Relaxed structures: Fm-3m MgO(100) on I4/mmm SnF4(001)

2 cells of MgO(100) on 1 of SnF4(001), with [010] along [100]; the film is strained by −2.9% and −2.9% in the plane and +1.9% along its normal. The learned potential PET-MAD placed the film on the substrate, for up to three pairs of terminations. DFT then relaxed up to 6 Å on each side of the interface, with the rest of the substrate held and the rest of the film rigid, and the same atoms of each slab alone.

The interface (20 F, 18 Mg, 18 O and 5 Sn atoms), relaxed in r2SCAN+rVV10:
61
Lattice="4.0647 0 0 0 4.0647 0 0 0 51.84" pbc="T T F"
F 4.053 0 6.707
F 4.063 2.03 8.569
F 2.028 4.061 8.569
Sn 4.061 4.061 8.584
F 4.061 0.003 10.474
F 2.03 2.034 10.607
F 2.032 0 12.498
F 0 2.032 12.498
Sn 2.032 2.032 12.498
F 0 0 14.401
F 2.032 2.032 14.399
Sn 0 0 16.301
F 2.032 0 16.301
F 0 2.032 16.301
F 0 0 18.201
F 2.032 2.032 18.204
F 2.032 0 20.105
F 0 2.032 20.105
Sn 2.032 2.032 20.105
F 2.026 2.026 22.009
F 4.059 4.062 22.011
Sn 4.045 4.056 23.9
F 4.054 2.024 23.992
F 2.013 4.059 23.991
F 4.036 4.054 25.804
Mg 3.998 4.045 27.999
Mg 1.965 2.012 28.108
O 3.997 2.012 28.067
O 1.966 4.045 28.067
O 1.963 2.011 30.217
Mg 3.995 2.011 30.198
Mg 1.963 4.044 30.198
O 3.996 4.044 30.215
Mg 1.96 2.011 32.349
Mg 3.993 4.043 32.344
O 3.993 2.01 32.351
O 1.96 4.043 32.351
O 1.958 2.01 34.489
Mg 3.99 2.01 34.489
Mg 1.958 4.042 34.489
O 3.99 4.042 34.489
Mg 1.958 2.01 36.62
O 3.99 2.01 36.62
O 1.958 4.042 36.62
Mg 3.99 4.042 36.62
O 1.958 2.01 38.752
Mg 3.99 2.01 38.752
Mg 1.958 4.042 38.752
O 3.99 4.042 38.752
Mg 1.957 2.008 40.887
O 3.989 2.009 40.867
O 1.957 4.041 40.867
Mg 3.99 4.041 40.887
O 1.956 2.007 42.995
Mg 3.989 2.007 43.014
Mg 1.957 4.04 43.014
O 3.989 4.04 42.995
Mg 1.957 2.006 45.139
O 3.989 2.007 45.149
O 1.957 4.039 45.149
Mg 3.989 4.039 45.139

The strained slab of Fm-3m MgO(100) alone (18 Mg and 18 O atoms), relaxed in r2SCAN+rVV10:
36
Lattice="4.0647 0 0 0 4.0647 0 0 0 30.24" pbc="T T F"
O 3.963 2 6.549
O 1.93 4.032 6.549
Mg 1.93 2 6.586
Mg 3.963 4.032 6.586
O 1.93 2 8.713
Mg 3.963 2 8.707
Mg 1.93 4.032 8.707
O 3.963 4.032 8.713
Mg 1.93 2 10.85
O 3.963 2 10.85
O 1.93 4.032 10.85
Mg 3.963 4.032 10.85
O 1.93 2 12.989
Mg 3.963 2 12.989
Mg 1.93 4.033 12.989
O 3.963 4.033 12.989
Mg 1.93 2 15.12
O 3.963 2 15.12
O 1.93 4.033 15.12
Mg 3.963 4.033 15.12
O 1.93 2 17.252
Mg 3.963 2 17.252
Mg 1.93 4.033 17.252
O 3.963 4.033 17.252
Mg 1.93 1.999 19.387
O 3.962 1.999 19.366
O 1.929 4.031 19.366
Mg 3.962 4.031 19.387
O 1.928 1.998 21.494
Mg 3.961 1.998 21.514
Mg 1.929 4.03 21.514
O 3.961 4.03 21.494
Mg 1.929 1.997 23.638
O 3.961 1.997 23.649
O 1.929 4.029 23.649
Mg 3.961 4.029 23.638
